Relaxed structures from a DFT study of the gas-phase oxidative addition Co(CO)3 + NH3 → CoH(NH2)(CO)3

They can include metastable forms and fragments. Learned potentials proposed many of the starting structures.

A free molecule (3 C, 1 Co, 3 H, 1 N and 3 O atoms, doublet), relaxed in ωB97X-D3(BJ):
11
pbc="F F F"
Co 0.036 -0.023 -0.14
C -1.599 -0.006 0.731
O -2.582 0.013 1.296
C -0.005 -1.692 -0.937
O 0.088 -2.722 -1.407
C -0.303 1.115 -1.556
O -0.401 1.85 -2.417
H 1.376 -0.007 -0.727
N 0.936 0.403 1.397
H 0.52 0.55 2.305
H 1.935 0.519 1.456

The reactants' complex (3 C, 1 Co, 3 H, 1 N and 3 O atoms, doublet), relaxed in ωB97X-D3(BJ):
11
pbc="F F F"
Co -0.005 0.08 -0.364
C 0.506 1.711 -0.959
O 0.869 2.691 -1.432
C 1.611 -0.786 -0.424
O 2.618 -1.326 -0.459
C -0.938 -0.953 -1.521
O -1.451 -1.583 -2.331
N -0.707 0.044 1.614
H -1.601 0.519 1.691
H -0.84 -0.906 1.942
H -0.061 0.508 2.243
